Relaxed point defects in KCuZrS3 (Cmcm)

Each is one defect in a periodic cell, named by the atoms that it adds and removes. Nearby atoms may have rearranged, and its site needn't be the most stable one. Unless it was free, the lattice is the bulk crystal's, which may come from another functional.

S in place of one Cu atom (Cu9K10S31Zr10, charge +1), loosely relaxed in r2SCAN+rVV10:
60
Lattice="0 0 9.7688 -9.341 -6.9443 0 9.341 -6.9443 0" pbc="T T T"
Zr 1.982 -6.726 0.018
S -3.718 -8.593 0.452
S 3.681 -8.601 0.477
S -1.861 -1.744 0.492
S 1.862 -1.724 0.493
S 0.012 -8.412 1.12
K -2.03 -10.612 2.17
S -0.012 -13.021 2.422
Cu -7.494 -7.457 2.423
Cu 7.493 -7.484 2.422
Cu -3.759 -7.447 2.406
Cu 3.721 -7.437 2.426
S -5.634 -6.088 2.413
S 5.626 -6.128 2.428
S -2.059 -5.929 2.402
S 2.05 -5.871 2.399
K -0.024 -3.589 2.429
K -3.837 -3.484 2.419
K 3.799 -3.461 2.377
K 1.923 -10.586 2.469
S 0.271 -7.954 3.2
S -3.839 -8.665 4.321
S -1.858 -1.756 4.346
S 1.84 -1.729 4.343
S 3.686 -8.61 4.373
S -0.561 -9.292 4.488
Zr -1.867 -7.015 4.676
Zr -9.293 -6.953 4.875
Zr 5.724 -6.998 4.863
Zr -5.603 -6.942 4.864
Zr 2.083 -6.717 4.889
S -0.009 -5.322 5.336
S -1.873 -12.2 5.391
S 1.837 -12.17 5.395
S -3.7 -5.297 5.362
S 3.843 -5.155 5.404
K 3.733 -10.329 7.242
K -1.848 -3.409 7.232
K -3.68 -10.28 7.299
S -5.613 -7.813 7.304
S 1.91 -7.758 7.318
S 5.622 -7.835 7.308
Cu 0.015 -6.456 7.325
Cu 7.477 -6.454 7.309
Cu -7.48 -6.441 7.318
Cu -3.73 -6.447 7.316
Cu 3.787 -6.401 7.317
K 1.857 -3.376 7.282
S 0.003 -0.881 7.31
K 0.044 -10.349 7.442
S -1.837 -7.808 7.388
S -1.864 -12.185 9.219
S 1.854 -12.168 9.243
S -3.8 -5.162 9.196
S 0.007 -5.18 9.238
S 3.824 -5.168 9.216
Zr -1.977 -6.742 9.742
Zr -5.653 -6.959 9.751
Zr 5.658 -6.997 9.766
Zr 0.003 -0.013 9.756

S in place of one Zr atom (Cu10K10S31Zr9, charge -2), loosely relaxed in r2SCAN+rVV10:
60
Lattice="0 0 9.7688 -9.341 -6.9443 0 9.341 -6.9443 0" pbc="T T T"
Zr 1.872 -6.959 0.009
Zr -1.897 -6.941 0.012
S -3.633 -8.629 0.549
S 0.024 -8.65 0.529
S 3.737 -8.598 0.512
S -2.167 -1.766 0.493
S 2.307 -1.855 0.63
K 1.851 -10.552 2.338
K 0.045 -3.48 2.32
S 0.017 -13.134 2.356
K -1.804 -10.544 2.368
Cu -7.392 -7.491 2.44
Cu 7.418 -7.467 2.402
Cu 0.009 -7.44 2.45
Cu 3.697 -7.41 2.442
S 5.6 -6.05 2.442
S 1.854 -6.033 2.45
Cu -3.673 -7.394 2.452
S -5.576 -6.042 2.483
S -1.826 -6.016 2.46
K -3.769 -3.556 2.497
K 3.836 -3.573 2.587
S 0.005 -8.651 4.37
S -3.71 -8.627 4.367
S 3.729 -8.642 4.353
S -1.875 -1.699 4.367
S 1.867 -1.7 4.414
Zr 0.002 -13.807 4.638
Zr -5.627 -6.921 4.893
Zr -1.862 -6.929 4.893
Zr 1.868 -6.942 4.88
Zr 5.621 -6.917 4.865
S 1.855 -12.17 5.411
S -1.871 -12.145 5.352
S -3.722 -5.213 5.416
S 0.012 -5.216 5.407
S 3.721 -5.217 5.409
K -3.781 -10.286 7.299
K 3.775 -10.319 7.349
S -5.597 -7.795 7.324
S -1.855 -7.827 7.324
S 1.861 -7.83 7.318
S 5.59 -7.779 7.307
Cu -7.481 -6.428 7.343
Cu -3.707 -6.435 7.336
Cu 0.006 -6.441 7.322
Cu 3.702 -6.428 7.329
Cu 7.415 -6.359 7.291
K -1.86 -3.389 7.313
K 1.823 -3.321 7.386
S -0.071 -0.825 7.423
K 0.024 -10.407 7.46
S 2.032 -12.106 9.221
S -2.024 -12.045 9.183
S 0.012 -5.243 9.25
S 3.64 -5.176 9.227
S -3.654 -5.208 9.252
S -0.151 -1.399 9.457
Zr 5.627 -6.704 9.684
Zr -5.676 -6.851 9.756

K in place of one S atom (Cu10K11S29Zr10, charge +1), loosely relaxed in r2SCAN+rVV10:
60
Lattice="0 0 9.7688 -9.341 -6.9443 0 9.341 -6.9443 0" pbc="T T T"
Zr -1.9 -6.693 0.016
Zr 1.903 -6.693 0.015
Zr 0.003 -0.054 -0.001
Zr -5.575 -7.005 0.055
Zr 5.572 -7.004 0.054
S -1.891 -1.739 0.539
S 1.89 -1.743 0.54
S -3.585 -8.628 0.563
S 3.582 -8.631 0.564
Cu 0 -7.364 2.067
S 0 -13.012 2.447
Cu -7.475 -7.457 2.454
Cu -3.706 -7.453 2.498
Cu 3.706 -7.455 2.498
Cu 7.475 -7.455 2.454
S -5.586 -6.112 2.474
S 5.585 -6.113 2.474
S -1.885 -6.003 2.497
S 1.886 -6.003 2.496
K -3.776 -3.535 2.47
K -0.001 -3.542 2.484
K 3.775 -3.536 2.471
K -1.977 -10.559 2.671
K 1.977 -10.56 2.672
S 0 -8.554 4.095
S -3.693 -8.658 4.432
S 3.692 -8.66 4.432
S -1.879 -1.741 4.376
S 1.879 -1.744 4.377
Zr -5.578 -6.984 4.924
Zr 5.576 -6.984 4.924
Zr -1.848 -6.888 4.859
Zr 1.848 -6.888 4.858
Zr 0.001 -0.067 4.875
S -1.891 -12.233 5.396
S 1.89 -12.232 5.396
S -3.742 -5.243 5.45
S 0 -5.221 5.457
S 3.74 -5.242 5.451
K 0 -10.261 6.612
K -3.725 -10.335 7.347
K 3.725 -10.335 7.347
Cu -7.473 -6.451 7.337
Cu 7.473 -6.452 7.338
K -1.891 -3.366 7.297
K 1.89 -3.366 7.297
S 0 -0.887 7.34
S -5.587 -7.826 7.37
S -1.827 -7.826 7.443
S 1.828 -7.826 7.443
S 5.586 -7.825 7.37
Cu -3.717 -6.441 7.378
Cu 0 -6.436 7.404
Cu 3.716 -6.441 7.378
S 0 -5.071 9.23
S -1.889 -12.217 9.274
S 1.889 -12.215 9.272
S -3.804 -5.163 9.276
S 3.802 -5.159 9.275
K 0.004 -9.848 9.678

K in place of one S atom (Cu10K11S29Zr10, charge +3), loosely relaxed in r2SCAN+rVV10:
60
Lattice="0 0 9.7688 -9.341 -6.9443 0 9.341 -6.9443 0" pbc="T T T"
Zr -5.699 -7.031 0.027
Zr 5.698 -7.027 0.026
K 0.011 -9.683 0.147
S -3.582 -8.608 0.498
S 3.581 -8.605 0.499
S -1.862 -1.756 0.529
S 1.861 -1.76 0.531
S 0 -13.008 2.435
Cu -7.488 -7.463 2.446
Cu 7.486 -7.461 2.445
S -5.598 -6.13 2.44
S 5.597 -6.127 2.44
S -1.933 -6.044 2.442
S 1.93 -6.042 2.442
Cu -3.752 -7.49 2.457
Cu 3.751 -7.485 2.457
K -0.002 -3.553 2.479
K -3.778 -3.531 2.463
K 3.776 -3.532 2.465
K -2.011 -10.605 2.748
Cu -0.001 -7.043 2.706
K 2.013 -10.607 2.754
S 0.001 -8.628 4.24
S -3.723 -8.668 4.406
S 3.724 -8.664 4.407
S -1.87 -1.753 4.359
S 1.868 -1.755 4.36
Zr -5.617 -7.006 4.887
Zr 5.618 -7.003 4.886
Zr -0.001 -0.068 4.855
Zr -1.913 -6.933 4.971
Zr 1.912 -6.932 4.97
S -1.883 -12.245 5.394
S 1.883 -12.247 5.393
S -3.747 -5.256 5.395
S -0.001 -5.255 5.399
S 3.745 -5.255 5.394
K 0 -10.339 6.788
K -3.708 -10.317 7.231
K 3.708 -10.317 7.231
S -5.612 -7.832 7.347
S 5.612 -7.831 7.347
Cu -7.477 -6.453 7.341
Cu 7.477 -6.451 7.343
Cu -3.762 -6.435 7.323
Cu 0 -6.434 7.337
Cu 3.761 -6.436 7.322
K -1.855 -3.379 7.255
K 1.854 -3.379 7.254
S 0 -0.882 7.331
S -1.858 -7.801 7.452
S 1.858 -7.802 7.452
S -3.887 -5.109 9.201
S 3.886 -5.109 9.2
S -1.861 -12.179 9.258
S 1.863 -12.182 9.256
S 0 -5.288 9.321
Zr -2.134 -6.595 9.748
Zr 2.134 -6.593 9.747
Zr 0.002 -0.036 9.743

K in place of one S atom (Cu10K11S29Zr10, charge +2, atomic moments summing to 0.5 μB), loosely relaxed in r2SCAN+rVV10:
60
Lattice="0 0 9.7688 -9.341 -6.9443 0 9.341 -6.9443 0" pbc="T T T"
K 0.005 -9.8 0.038
Zr -5.627 -7.022 0.04
Zr 5.618 -7.02 0.039
Zr -2.01 -6.633 0
Zr 2.013 -6.632 -0.001
S -3.571 -8.623 0.537
S 3.567 -8.628 0.539
S 1.881 -1.754 0.535
S -1.881 -1.745 0.531
S 0.001 -13.012 2.436
Cu -7.476 -7.459 2.447
Cu 7.476 -7.455 2.446
Cu 0 -7.241 2.387
Cu -3.718 -7.457 2.472
Cu 3.717 -7.459 2.472
S -5.59 -6.12 2.455
S 5.588 -6.119 2.455
S -1.894 -6.019 2.476
S 1.894 -6.019 2.476
K -3.779 -3.534 2.464
K -0.001 -3.547 2.492
K 3.778 -3.535 2.466
K -1.999 -10.587 2.709
K 2 -10.588 2.711
S 0.001 -8.604 4.181
S -3.703 -8.66 4.412
S 3.702 -8.662 4.412
S -1.875 -1.746 4.365
S 1.875 -1.749 4.366
Zr -5.596 -6.995 4.904
Zr 5.593 -6.994 4.903
Zr -1.869 -6.91 4.914
Zr 1.87 -6.91 4.913
Zr 0.002 -0.063 4.868
S -1.89 -12.237 5.395
S 1.889 -12.235 5.394
S -3.741 -5.247 5.418
S 0 -5.236 5.449
S 3.738 -5.245 5.418
K 0 -10.316 6.716
K -3.717 -10.325 7.286
K 3.717 -10.325 7.286
Cu -7.471 -6.452 7.335
Cu 7.471 -6.453 7.337
Cu -3.725 -6.442 7.341
Cu 3.724 -6.441 7.34
K -1.878 -3.367 7.281
K 1.878 -3.366 7.281
S 0 -0.884 7.334
S -5.593 -7.827 7.357
S -1.838 -7.818 7.447
S 1.839 -7.818 7.446
S 5.591 -7.826 7.357
Cu 0 -6.438 7.396
S -3.839 -5.136 9.23
S 3.837 -5.13 9.227
S -1.884 -12.203 9.263
S 1.885 -12.197 9.259
S 0.001 -5.131 9.27
Zr 0.006 -0.042 9.755

K in place of one Zr atom (Cu10K11S30Zr9, charge -3), loosely relaxed in r2SCAN+rVV10:
60
Lattice="0 0 9.7688 -9.341 -6.9443 0 9.341 -6.9443 0" pbc="T T T"
Zr 1.887 -6.942 0
S -0.001 -8.653 0.523
S -3.648 -8.644 0.526
S 3.648 -8.641 0.526
S -2.176 -1.833 0.623
S 2.175 -1.837 0.621
K -0.003 -3.439 2.31
K -1.858 -10.545 2.372
K 1.858 -10.544 2.371
Cu -3.677 -7.422 2.439
Cu 0 -7.446 2.445
Cu 3.681 -7.419 2.438
Cu -7.408 -7.422 2.468
Cu 7.416 -7.419 2.472
S -5.559 -6.052 2.456
S 5.56 -6.05 2.457
S -1.836 -6.03 2.451
S 1.835 -6.029 2.451
K -3.799 -3.564 2.516
K 3.798 -3.564 2.52
S 0 -12.969 2.598
S -3.698 -8.652 4.353
S -0.001 -8.666 4.36
S 3.699 -8.65 4.353
S -1.919 -1.726 4.366
S 1.915 -1.726 4.362
Zr -5.632 -6.943 4.882
Zr -1.86 -6.944 4.883
Zr 1.856 -6.943 4.884
Zr 5.627 -6.942 4.882
Zr 9.336 -6.944 4.88
S -1.919 -12.16 5.398
S 1.916 -12.16 5.398
S -3.699 -5.236 5.412
S -0.003 -5.221 5.407
S 3.698 -5.235 5.412
K -3.8 -10.321 7.247
K 3.801 -10.322 7.246
S 0.001 -0.915 7.164
S -1.836 -7.856 7.316
S 1.839 -7.855 7.316
S -5.56 -7.833 7.307
S 5.561 -7.833 7.308
Cu -7.41 -6.462 7.294
Cu -3.679 -6.463 7.328
Cu 3.683 -6.462 7.329
Cu 7.415 -6.464 7.292
Cu 0.001 -6.442 7.322
K -1.857 -3.339 7.396
K 1.857 -3.341 7.393
K 0.001 -10.448 7.452
S -2.175 -12.051 9.142
S 2.176 -12.052 9.144
S -3.644 -5.242 9.241
S -0.002 -5.233 9.243
S 3.649 -5.242 9.242
K 0 -13.886 9.766
Zr -5.658 -6.942 9.765
Zr -1.888 -6.944 9.767
Zr 5.66 -6.942 9.766

Cu in place of one S atom (Cu11K10S29Zr10, charge +1), relaxed in r2SCAN+rVV10:
60
Lattice="0 0 9.7688 -9.341 -6.9443 0 9.341 -6.9443 0" pbc="T T T"
S -3.749 -8.629 0.51
S 0 -8.641 0.504
S 3.751 -8.629 0.51
S -1.866 -1.716 0.521
S 1.867 -1.715 0.521
Cu 0.005 -12.975 2.437
K -1.899 -10.402 2.438
K 1.9 -10.399 2.438
Cu -7.38 -7.496 2.435
Cu 7.387 -7.494 2.435
Cu -3.768 -7.415 2.438
Cu 0 -7.439 2.438
Cu 3.768 -7.416 2.438
S -1.873 -6.064 2.435
S 1.874 -6.064 2.436
S -5.646 -6.04 2.431
S 5.647 -6.042 2.431
K -3.743 -3.557 2.435
K 3.745 -3.558 2.435
K 0 -3.549 2.436
S -1.866 -1.717 4.348
S 1.867 -1.715 4.348
S -3.75 -8.629 4.363
S 0 -8.642 4.369
S 3.752 -8.63 4.364
Zr -5.599 -6.928 4.869
Zr -1.859 -6.921 4.883
Zr 1.859 -6.922 4.883
Zr 5.6 -6.929 4.87
Zr -0.001 -0.082 4.977
S -1.808 -12.186 5.356
S 1.807 -12.186 5.354
S -3.751 -5.221 5.394
S 0 -5.208 5.398
S 3.752 -5.221 5.393
K -3.726 -10.322 7.324
K 0 -10.305 7.315
K 3.727 -10.322 7.325
S -5.639 -7.782 7.315
S -1.871 -7.803 7.32
S 1.872 -7.803 7.32
S 5.638 -7.784 7.314
Cu -7.525 -6.401 7.322
Cu -3.745 -6.436 7.32
Cu 0 -6.43 7.321
Cu 3.746 -6.436 7.32
Cu 7.523 -6.403 7.322
K -1.9 -3.417 7.316
K 1.902 -3.417 7.316
S 0.001 -0.932 7.32
S -3.751 -5.222 9.246
S 0 -5.209 9.241
S 3.752 -5.221 9.246
S -1.804 -12.187 9.285
S 1.802 -12.186 9.286
Zr -0.001 -0.084 9.66
Zr -5.599 -6.931 9.756
Zr -1.859 -6.921 9.76
Zr 1.859 -6.92 9.76
Zr 5.6 -6.933 9.756

Cu in place of one Zr atom (Cu11K10S30Zr9, charge -3), loosely relaxed in r2SCAN+rVV10:
60
Lattice="0 0 9.7688 -9.341 -6.9443 0 9.341 -6.9443 0" pbc="T T T"
S -3.706 -8.647 0.516
S 0.003 -8.64 0.514
S 3.712 -8.645 0.516
S -1.954 -1.773 0.543
S 1.958 -1.773 0.544
S 0.002 -13.11 2.447
K -1.825 -10.566 2.366
K 1.829 -10.569 2.362
Cu -3.696 -7.444 2.441
Cu 0.002 -7.445 2.443
Cu 3.705 -7.442 2.441
S 5.594 -6.072 2.449
S -1.855 -6.047 2.449
S 1.86 -6.047 2.448
K -3.766 -3.544 2.408
K 0.004 -3.464 2.355
K 3.766 -3.542 2.406
Cu -7.418 -7.487 2.472
Cu 7.422 -7.483 2.472
S -5.59 -6.076 2.45
S -3.714 -8.66 4.361
S 0.001 -8.659 4.362
S 3.718 -8.659 4.361
S -1.902 -1.744 4.399
S 1.903 -1.744 4.401
Zr 0 -13.887 4.882
Zr -5.635 -6.942 4.881
Zr -1.875 -6.942 4.882
Zr 1.874 -6.941 4.883
Zr 5.634 -6.941 4.882
S -1.902 -12.139 5.363
S 1.904 -12.139 5.364
S -3.716 -5.225 5.405
S 0 -5.225 5.405
S 3.716 -5.224 5.404
S -5.59 -7.809 7.314
S -1.856 -7.838 7.317
S 1.86 -7.837 7.317
S 5.593 -7.812 7.315
Cu -7.417 -6.4 7.29
Cu -3.699 -6.441 7.325
Cu 0.002 -6.441 7.323
Cu 3.704 -6.441 7.325
Cu 7.417 -6.401 7.288
S 0 -0.774 7.323
K 0.004 -10.419 7.407
K -3.761 -10.344 7.358
K 3.763 -10.346 7.365
K -1.827 -3.317 7.4
K 1.827 -3.312 7.405
S -1.936 -12.125 9.227
S 1.936 -12.133 9.23
S 3.711 -5.238 9.25
S -3.71 -5.24 9.251
S 0.001 -5.244 9.251
Cu 9.264 -6.926 9.746
Zr -5.79 -6.948 9.768
Zr -1.917 -6.943 9.767
Zr 1.92 -6.941 9.767
Zr 5.79 -6.944 9.767

Cu in place of one Zr atom (Cu11K10S30Zr9, charge -2, atomic moments summing to 0.8 μB), relaxed in r2SCAN+rVV10:
60
Lattice="0 0 9.7688 -9.341 -6.9443 0 9.341 -6.9443 0" pbc="T T T"
Zr -5.771 -6.951 0.001
S -3.741 -8.65 0.513
S 0.001 -8.641 0.508
S 3.745 -8.648 0.513
S -1.796 -1.657 0.523
S 1.809 -1.673 0.533
K -1.835 -10.541 2.397
K 1.837 -10.541 2.397
Cu -3.714 -7.445 2.439
Cu 0.001 -7.448 2.44
Cu 3.717 -7.445 2.439
S -5.595 -6.062 2.441
S -1.864 -6.058 2.442
S 1.865 -6.059 2.442
S 5.597 -6.061 2.441
K -3.73 -3.531 2.399
K 0.001 -3.501 2.417
K 3.733 -3.532 2.401
S 0.002 -13.046 2.507
Cu -7.431 -7.45 2.484
Cu 7.434 -7.447 2.479
S -3.718 -8.656 4.362
S 0 -8.657 4.363
S 3.722 -8.655 4.363
S -1.901 -1.738 4.383
S 1.904 -1.737 4.389
Zr -5.63 -6.943 4.883
Zr -1.874 -6.942 4.883
Zr 1.875 -6.943 4.883
Zr 5.635 -6.942 4.882
Zr -0.001 0 4.884
S 1.903 -12.151 5.38
S -1.903 -12.147 5.378
S -3.72 -5.229 5.401
S 0 -5.228 5.402
S 3.721 -5.231 5.401
K 0 -10.384 7.342
S -5.593 -7.824 7.322
S -1.864 -7.827 7.323
S 1.865 -7.828 7.323
S 5.596 -7.824 7.322
Cu -7.43 -6.439 7.287
Cu -3.712 -6.439 7.326
Cu 0.001 -6.44 7.325
Cu 3.716 -6.441 7.325
Cu 7.429 -6.433 7.285
S -0.002 -0.836 7.273
K -3.732 -10.353 7.359
K 3.729 -10.356 7.367
K -1.837 -3.344 7.366
K 1.837 -3.342 7.368
S -1.808 -12.213 9.236
S 1.786 -12.232 9.242
S -3.746 -5.236 9.253
S 0 -5.243 9.255
S 3.741 -5.234 9.25
Zr -1.91 -6.942 9.767
Zr 1.909 -6.942 9.766
Zr 5.765 -6.938 9.765
Cu 9.323 -6.937 9.764

Zr in place of one S atom (Cu10K10S29Zr11, charge +2), loosely relaxed in r2SCAN+rVV10:
60
Lattice="0 0 9.7688 -9.341 -6.9443 0 9.341 -6.9443 0" pbc="T T T"
Zr 5.538 -6.906 0.017
Zr 9.198 -6.914 0.048
Zr 1.967 -6.522 0.029
Zr -5.61 -6.964 0.074
S -3.735 -8.613 0.513
S 1.842 -1.633 0.512
S 3.553 -8.654 0.577
S -1.884 -1.683 0.551
Cu 0.094 -7.811 1.859
K -1.977 -10.541 2.434
S -1.762 -6.213 2.436
K -3.689 -3.594 2.434
S -0.043 -12.996 2.487
Cu -3.73 -7.461 2.474
Cu 3.654 -7.488 2.537
Cu 7.464 -7.458 2.506
Cu -7.49 -7.415 2.453
S 5.528 -6.15 2.486
S -5.585 -6.076 2.477
S 1.805 -6.075 2.511
K -0.022 -3.546 2.472
K 3.71 -3.546 2.474
K 1.934 -10.664 2.879
S -0.012 -8.648 4.142
S -3.756 -8.697 4.394
S 3.691 -8.709 4.444
S -1.891 -1.757 4.412
S 1.846 -1.719 4.373
Zr 1.815 -6.972 4.842
Zr -5.611 -6.987 4.907
Zr -1.882 -6.989 4.886
Zr 5.553 -6.998 4.92
Zr -0.04 -0.041 4.896
S -1.969 -12.232 5.358
S 1.866 -12.228 5.433
S -3.688 -5.271 5.374
S -0.008 -5.325 5.494
S 3.654 -5.304 5.468
K -0.161 -10.371 6.718
K 3.847 -10.406 7.147
K -3.789 -10.292 7.263
Cu -3.68 -6.423 7.331
Cu 7.405 -6.392 7.345
K -1.844 -3.34 7.302
K 1.845 -3.308 7.286
S -1.874 -7.883 7.403
S 5.56 -7.826 7.399
S -5.631 -7.722 7.382
Cu -0.02 -6.53 7.434
Cu 3.733 -6.436 7.418
Cu -7.495 -6.345 7.422
S -0.019 -0.775 7.382
S 1.799 -7.956 7.544
S -1.903 -12.088 9.248
S -0.053 -5.113 9.228
S 3.885 -5.038 9.239
S 1.824 -11.925 9.296
S -3.74 -5.178 9.255
Zr 1.289 -9.354 9.585
Zr -1.938 -6.812 9.755

Zr in place of one S atom (Cu10K10S29Zr11, charge +4), relaxed in r2SCAN+rVV10:
60
Lattice="0 0 9.7688 -9.341 -6.9443 0 9.341 -6.9443 0" pbc="T T T"
Zr -1.934 -6.903 0.01
Zr 1.924 -6.92 0.024
Zr -5.519 -7.091 0.06
Zr 5.515 -7.085 0.07
S -3.742 -8.717 0.586
S 3.751 -8.718 0.603
S -1.899 -1.815 0.593
S 1.904 -1.804 0.599
S 0.022 -9.024 0.682
Zr 0.034 -11.516 0.809
Cu -8.038 -7.058 2.267
Cu 8.037 -7.125 2.27
S 5.757 -6.056 2.385
S -5.753 -6.045 2.374
Cu 0.001 -7.558 2.459
Cu -3.89 -7.451 2.495
Cu 3.888 -7.449 2.516
S -1.876 -6.209 2.468
S 1.876 -6.206 2.475
K -3.675 -3.623 2.544
K 3.679 -3.625 2.542
K -0.001 -3.652 2.589
K -2.141 -10.34 2.909
K 2.153 -10.332 2.941
S 1.817 -1.515 4.134
S -1.821 -1.525 4.153
S -3.843 -8.589 4.469
S 0.001 -8.643 4.454
S 3.847 -8.584 4.488
Zr -0.002 -13.83 4.835
Zr -5.639 -6.878 4.887
Zr 5.638 -6.869 4.896
Zr -1.88 -6.929 4.959
Zr 1.878 -6.923 4.969
S -1.824 -12.103 5.421
S 1.828 -12.109 5.42
S -3.749 -5.205 5.413
S 3.746 -5.198 5.421
S -0.003 -5.252 5.484
K 0.002 -10.236 7.126
S 0.001 -0.992 7.13
Cu -7.554 -6.493 7.237
Cu 7.559 -6.483 7.244
K -3.776 -10.311 7.35
K 3.783 -10.303 7.34
S -5.66 -7.772 7.33
S 5.664 -7.76 7.341
Cu -3.755 -6.436 7.335
Cu 3.754 -6.434 7.341
K -1.915 -3.452 7.29
K 1.911 -3.458 7.312
S -1.898 -7.835 7.395
S 1.897 -7.834 7.398
Cu -0.001 -6.494 7.417
S -1.739 -12.264 9.197
S 1.774 -12.257 9.169
S -3.763 -5.28 9.3
S 0.002 -5.308 9.349
S 3.761 -5.287 9.312
Zr -0.002 -0.563 9.538

Zr in place of one S atom (Cu10K10S29Zr11, charge +6), relaxed in r2SCAN+rVV10:
60
Lattice="0 0 9.7688 -9.341 -6.9443 0 9.341 -6.9443 0" pbc="T T T"
Zr -0.002 -13.755 0.042
Zr -5.729 -6.733 0.038
Zr 5.724 -6.735 0.033
Zr -2.212 -7.056 0.125
Zr 2.207 -7.071 0.112
S -1.864 -1.531 0.483
S 1.858 -1.531 0.485
S -3.939 -8.601 0.607
S 3.938 -8.607 0.601
S -0.006 -8.491 0.936
Cu -7.478 -7.33 2.438
Cu 7.479 -7.331 2.436
Cu -0.001 -6.865 2.43
S -1.992 -5.867 2.401
S 1.991 -5.871 2.387
S -0.001 -12.888 2.457
Cu -3.792 -7.395 2.524
Cu 3.791 -7.398 2.517
S -5.598 -5.979 2.46
S 5.596 -5.981 2.454
K 0 -3.364 2.5
K -1.96 -10.47 2.586
K 1.956 -10.469 2.583
K -3.757 -3.426 2.595
K 3.754 -3.425 2.59
S 0.002 -8.34 4.133
S -3.643 -8.582 4.445
S 3.642 -8.577 4.446
S -1.879 -1.647 4.352
S 1.879 -1.646 4.355
Zr -1.912 -6.772 4.75
Zr 1.911 -6.766 4.736
Zr -0.002 -13.874 4.856
Zr -5.59 -6.929 4.92
Zr 5.59 -6.925 4.912
S -1.979 -12.174 5.31
S 1.978 -12.176 5.31
S -3.675 -5.198 5.48
S 3.678 -5.186 5.459
S 0.004 -5.331 5.769
K -0.001 -10.338 5.969
Cu 0.004 -7.128 7.049
K -3.933 -10.3 7.233
K 3.933 -10.312 7.238
Cu 3.85 -6.363 7.347
Cu -7.48 -6.209 7.337
Cu 7.484 -6.21 7.335
K -1.821 -3.226 7.282
K 1.826 -3.223 7.283
S -5.669 -7.663 7.399
S 5.675 -7.67 7.394
Cu -3.765 -6.424 7.359
S 0.001 -0.643 7.361
S -1.806 -8.226 7.644
S 1.778 -8.27 7.656
Zr -0.015 -9.801 8.805
S -1.762 -11.775 9.175
S 1.743 -11.772 9.176
S -3.611 -5.197 9.226
S 3.598 -5.197 9.227

Zr in place of one S atom (Cu10K10S29Zr11, charge +3, atomic moments summing to 0.7 μB), loosely relaxed in r2SCAN+rVV10:
60
Lattice="0 0 9.7688 -9.341 -6.9443 0 9.341 -6.9443 0" pbc="T T T"
Zr 5.629 -6.852 0.015
Zr 1.898 -6.457 0.04
Zr -5.588 -6.991 0.074
Zr 9.261 -6.938 0.06
S -3.732 -8.63 0.514
S -1.902 -1.67 0.534
S 1.84 -1.656 0.512
S 3.536 -8.679 0.606
Cu 0.125 -7.795 1.858
Cu -7.488 -7.428 2.448
S -1.752 -6.232 2.429
S -0.033 -13.002 2.48
K -1.968 -10.546 2.465
Cu -3.726 -7.466 2.471
Cu 3.664 -7.482 2.536
Cu 7.462 -7.456 2.493
S -5.585 -6.088 2.466
S 1.814 -6.06 2.504
S 5.529 -6.147 2.479
K -3.686 -3.609 2.467
K -0.039 -3.542 2.498
K 3.717 -3.541 2.5
K 1.945 -10.67 2.891
S 0 -8.645 4.131
S -3.753 -8.7 4.394
S 3.685 -8.698 4.446
S -1.898 -1.748 4.406
S 1.844 -1.722 4.373
Zr 1.811 -6.965 4.829
Zr -5.613 -6.991 4.9
Zr -1.886 -6.997 4.891
Zr 5.553 -6.995 4.927
Zr -0.037 -0.041 4.896
S -1.97 -12.232 5.357
S 1.868 -12.233 5.432
S -3.687 -5.279 5.371
S -0.01 -5.326 5.491
S 3.651 -5.307 5.47
K -0.157 -10.368 6.697
K 3.849 -10.407 7.124
K -3.801 -10.29 7.253
Cu -3.683 -6.425 7.329
Cu 7.4 -6.389 7.343
K -1.856 -3.333 7.274
K 1.839 -3.299 7.254
S -1.875 -7.885 7.41
S 5.559 -7.819 7.415
S -5.635 -7.718 7.383
Cu -0.035 -6.519 7.432
Cu 3.724 -6.447 7.419
Cu -7.496 -6.348 7.42
S -0.02 -0.769 7.386
S 1.793 -7.935 7.573
S -0.08 -5.088 9.22
S 3.848 -5.061 9.236
S -1.902 -12.1 9.257
S 1.794 -11.915 9.285
S -3.754 -5.186 9.257
Zr 1.339 -9.38 9.581
Zr -1.961 -6.814 9.757

Zr in place of one S atom (Cu10K10S29Zr11, charge +5, atomic moments summing to 0.6 μB), loosely relaxed in r2SCAN+rVV10:
60
Lattice="0 0 9.7688 -9.341 -6.9443 0 9.341 -6.9443 0" pbc="T T T"
Zr -0.007 -13.692 0.042
Zr -5.777 -6.752 0.031
Zr 5.768 -6.752 0.027
Zr -2.217 -7.103 0.096
Zr 2.21 -7.123 0.086
S -1.829 -1.567 0.515
S 1.823 -1.565 0.515
S -3.961 -8.629 0.607
S 3.963 -8.637 0.605
S -0.006 -8.527 0.934
Cu -7.482 -7.333 2.446
Cu 7.483 -7.334 2.445
Cu -0.001 -6.877 2.412
S -1.995 -5.892 2.386
S 1.995 -5.894 2.373
S -0.002 -12.871 2.471
Cu -3.793 -7.406 2.52
Cu 3.793 -7.409 2.514
S -5.598 -5.984 2.458
S 5.596 -5.984 2.454
K -0.001 -3.374 2.508
K -1.969 -10.462 2.592
K 1.966 -10.462 2.593
K -3.735 -3.433 2.593
K 3.735 -3.43 2.588
S 0.003 -8.343 4.122
S -3.655 -8.581 4.448
S 3.65 -8.577 4.448
S -1.876 -1.633 4.366
S 1.875 -1.633 4.367
Zr 1.905 -6.765 4.734
Zr -1.908 -6.773 4.753
Zr -0.001 -13.854 4.859
Zr -5.592 -6.91 4.907
Zr 5.588 -6.909 4.901
S -1.975 -12.143 5.313
S 1.969 -12.14 5.315
S -3.677 -5.189 5.484
S 3.679 -5.178 5.469
S 0.003 -5.258 5.683
K -0.01 -10.277 5.968
Cu 0.008 -7.005 7.027
K -3.925 -10.282 7.271
K 3.927 -10.294 7.27
Cu -3.75 -6.444 7.347
Cu 3.835 -6.384 7.344
Cu -7.483 -6.197 7.327
Cu 7.486 -6.199 7.325
K -1.824 -3.22 7.314
K 1.831 -3.216 7.312
S -5.682 -7.657 7.385
S 5.687 -7.667 7.381
S 0.001 -0.622 7.363
S -1.776 -8.183 7.606
S 1.74 -8.239 7.625
Zr 0.001 -9.964 8.873
S -1.803 -11.784 9.188
S 1.794 -11.783 9.194
S -3.606 -5.223 9.222
S 3.589 -5.225 9.227
